Relaxed crystal structures

Ce5Fe2B6 (R-3m), relaxed in r2SCAN:
{"group": "R-3m", "cell": {"a": 5.317, "c": 24.791}, "sites": [["Ce", "3a", 0, 0, 0], ["Ce", "6c", 0, 0, 0.2507], ["Ce", "6c", 0, 0, 0.4165], ["Fe", "6c", 0, 0, 0.1185], ["B", "18g", 0.3321, 0, 0.5]]}

Ta6Fe7 (R-3m), relaxed in PBE:
{"group": "R-3m", "cell": {"a": 4.859, "c": 26.809}, "sites": [["Fe", "3a", 0, 0, 0], ["Fe", "18h", 0.8333, 0.1667, 0.2586], ["Ta", "6c", 0, 0, 0.1657], ["Ta", "6c", 0, 0, 0.3472], ["Ta", "6c", 0, 0, 0.4505]]}

W2FeB6 (R-3m), relaxed in r2SCAN:
{"group": "R-3m", "cell": {"a": 2.91, "c": 33.454}, "sites": [["Fe", "3a", 0, 0, 0], ["W", "6c", 0, 0, 0.2245], ["B", "6c", 0, 0, 0.0614], ["B", "6c", 0, 0, 0.1574], ["B", "6c", 0, 0, 0.2911]]}

V2FeB6 (R-3m), relaxed in r2SCAN:
{"group": "R-3m", "cell": {"a": 2.968, "c": 54.978}, "sites": [["V", "6c", 0, 0, 0.0275], ["V", "6c", 0, 0, 0.0823], ["Fe", "6c", 0, 0, 0.1357], ["B", "6c", 0, 0, 0.3333], ["B", "6c", 0, 0, 0.2783], ["B", "6c", 0, 0, 0.3883], ["B", "6c", 0, 0, 0.2232], ["B", "6c", 0, 0, 0.4432], ["B", "6c", 0, 0, 0.1728]]}

V2FeB7 (R-3m), relaxed in r2SCAN:
{"group": "R-3m", "cell": {"a": 2.965, "c": 59.954}, "sites": [["V", "6c", 0, 0, 0.0253], ["V", "6c", 0, 0, 0.0756], ["Fe", "6c", 0, 0, 0.1243], ["B", "6c", 0, 0, 0.3333], ["B", "6c", 0, 0, 0.2829], ["B", "6c", 0, 0, 0.3838], ["B", "6c", 0, 0, 0.2324], ["B", "6c", 0, 0, 0.4341], ["B", "6c", 0, 0, 0.1592], ["B", "6c", 0, 0, 0.1873]]}

V3Fe2B14 (R-3m), relaxed in r2SCAN:
{"group": "R-3m", "cell": {"a": 2.956, "c": 56.132}, "sites": [["V", "3a", 0, 0, 0], ["V", "6c", 0, 0, 0.054], ["Fe", "6c", 0, 0, 0.1058], ["B", "6c", 0, 0, 0.3064], ["B", "6c", 0, 0, 0.3603], ["B", "6c", 0, 0, 0.2525], ["B", "6c", 0, 0, 0.414], ["B", "6c", 0, 0, 0.1432], ["B", "6c", 0, 0, 0.1748], ["B", "6c", 0, 0, 0.204]]}

Ta2FeB7 (R-3m), relaxed in r2SCAN:
{"group": "R-3m", "cell": {"a": 3.038, "c": 63.56}, "sites": [["Ta", "6c", 0, 0, 0.0265], ["Ta", "6c", 0, 0, 0.0792], ["Fe", "6c", 0, 0, 0.127], ["B", "6c", 0, 0, 0.3334], ["B", "6c", 0, 0, 0.2804], ["B", "6c", 0, 0, 0.3862], ["B", "6c", 0, 0, 0.2277], ["B", "6c", 0, 0, 0.4386], ["B", "6c", 0, 0, 0.1595], ["B", "6c", 0, 0, 0.1861]]}

V2FeB6 (R-3m), relaxed in r2SCAN:
{"group": "R-3m", "cell": {"a": 5.161, "c": 9.167}, "sites": [["Fe", "3a", 0, 0, 0], ["V", "6c", 0, 0, 0.3342], ["B", "18g", 0.3342, 0, 0.5]]}

V2FeB7 (R-3m), relaxed in PBE:
{"group": "R-3m", "cell": {"a": 2.974, "c": 60.001}, "sites": [["V", "6c", 0, 0, 0.0254], ["V", "6c", 0, 0, 0.0759], ["Fe", "6c", 0, 0, 0.1244], ["B", "6c", 0, 0, 0.3334], ["B", "6c", 0, 0, 0.2827], ["B", "6c", 0, 0, 0.384], ["B", "6c", 0, 0, 0.2319], ["B", "6c", 0, 0, 0.4343], ["B", "6c", 0, 0, 0.1592], ["B", "6c", 0, 0, 0.1873]]}
